Relaxed structures from a DFT study of interstitial H in TiO2 (P42/mnm)

They can include metastable forms, forms that only their symmetry keeps from distorting, and reference structures, such as a clean host or a free molecule. Many lattices were held, and may come from another functional. Learned potentials proposed many of the starting structures, and made any amorphous part.

A supercell with the defect (1 H, 96 O and 48 Ti atoms, net moment 1 μB), relaxed in HSE06:
145
Lattice="0 9.1924 8.8595 9.1924 0 -8.8595 0 9.1924 -8.8595" pbc="T T T"
O 7.774 7.783 -14.761
O 8.303 5.485 -13.279
Ti 6.882 6.994 -13.286
O 5.49 8.302 -13.287
O 8.278 10.073 -13.274
Ti 6.899 11.393 -13.287
Ti 9.111 4.595 -11.837
O 7.787 7.789 -11.801
Ti 4.523 9.219 -11.788
O 6.001 10.606 -11.809
O 7.795 12.385 -11.814
Ti 6.894 6.863 -10.355
Ti 6.911 11.555 -10.356
O 8.303 5.487 -10.335
O 5.492 8.298 -10.333
O 3.723 10.103 -10.335
O 8.3 10.085 -10.329
O 5.51 12.906 -10.348
O 8.294 14.686 -10.335
H 2.11 9.644 -8.954
O 7.777 3.2 -8.856
O 6.001 5.998 -8.854
O 7.788 7.791 -8.852
O 3.132 7.857 -8.859
Ti 4.742 9.229 -8.861
Ti 9.136 9.161 -8.875
O 1.498 10.405 -8.922
O 6.016 10.604 -8.857
O 7.795 12.39 -8.856
O 5.997 15.186 -8.859
O 8.299 0.901 -7.385
Ti 6.844 2.367 -7.384
O 5.486 3.707 -7.378
O 3.698 5.515 -7.388
O 8.3 5.491 -7.381
Ti 6.859 6.845 -7.389
Ti 2.3 6.952 -7.386
O 0.866 8.285 -7.378
O 5.496 8.293 -7.381
O 3.725 10.093 -7.376
O 8.3 10.091 -7.376
Ti 6.961 11.52 -7.366
O 5.492 12.895 -7.378
O 8.294 14.683 -7.38
Ti 6.861 15.995 -7.356
Ti 2.316 11.528 -7.317
O 5.997 1.404 -5.906
O 3.193 3.204 -5.906
O 7.787 3.192 -5.907
Ti 4.605 4.607 -5.895
Ti 9.129 4.591 -5.884
O 1.401 6 -5.902
O 6.001 6.004 -5.912
O 3.182 7.801 -5.907
O 7.794 7.795 -5.907
Ti 0.032 9.174 -5.922
Ti 4.545 9.209 -5.92
O 6.005 10.601 -5.899
O 7.791 12.388 -5.903
Ti 4.626 13.755 -5.91
O 6.002 15.193 -5.891
O 1.367 10.557 -5.823
O 3.238 12.436 -5.812
Ti 2.287 11.496 -4.484
O 3.7 0.898 -4.432
O 5.491 3.717 -4.436
O 3.707 5.503 -4.431
O 8.3 5.491 -4.433
Ti 2.257 6.857 -4.415
Ti 6.922 6.997 -4.431
O 0.881 8.277 -4.417
O 5.493 8.299 -4.426
O 3.704 10.085 -4.426
O 8.297 10.088 -4.428
Ti 6.883 11.408 -4.428
O 0.886 12.896 -4.426
O 5.505 12.911 -4.406
O 3.714 14.708 -4.409
Ti 2.295 16.033 -4.441
O 3.207 3.211 -2.979
Ti 4.663 4.625 -2.983
O 6.002 6 -2.959
O 3.186 7.794 -2.952
O 7.774 7.783 -2.95
Ti 0.011 13.784 -2.958
Ti 4.604 13.793 -2.975
O 1.404 15.191 -2.956
O 1.412 5.989 -2.946
Ti 0.033 9.2 -2.933
Ti 4.568 9.166 -2.95
O 1.399 10.588 -2.929
O 5.995 10.601 -2.949
O 3.198 12.398 -2.92
O 7.791 12.385 -2.94
O 6.002 15.198 -2.936
O 3.18 16.999 -2.944
Ti 2.356 2.442 -1.551
O 0.897 3.67 -1.453
O 3.711 5.508 -1.485
Ti 6.903 6.841 -1.503
Ti 2.32 6.874 -1.472
O 0.888 8.293 -1.47
O 5.483 8.293 -1.476
O 3.704 10.085 -1.474
O 8.289 10.093 -1.475
Ti 2.327 11.473 -1.53
Ti 6.844 11.545 -1.472
O 0.893 12.901 -1.474
O 5.488 12.902 -1.465
O 3.7 14.707 -1.46
Ti 2.266 16.142 -1.476
O 0.86 17.468 -1.486
O 3.216 3.226 -0.066
Ti 0.031 4.587 0.019
Ti 4.557 4.59 0.004
O 1.407 5.991 0.002
O 3.19 7.785 0.005
O 7.755 7.773 0.001
Ti 4.637 9.166 -0.002
Ti 8.968 9.165 -0.003
O 1.407 10.596 0.009
O 5.999 10.594 0.004
O 3.194 12.393 0.007
Ti 0.062 13.797 0
Ti 4.511 13.829 -0.013
O 1.404 15.193 0.003
Ti 2.294 11.444 1.405
O 0.88 3.685 1.464
O 3.703 5.487 1.481
Ti 2.303 6.9 1.478
O 0.894 8.291 1.486
O 5.483 8.293 1.48
O 3.703 10.086 1.479
O 0.894 12.899 1.478
Ti 0.018 9.163 2.947
Ti 4.577 9.18 2.946
O 1.404 10.596 2.949
O 1.412 5.994 2.958
O 3.192 7.789 2.954
Ti 0.013 13.791 2.955
Ti 2.295 11.515 4.342
O 0.894 8.301 4.43
O 0.892 12.893 4.43
Ti 0.094 9.256 5.91
O 1.414 10.599 5.894
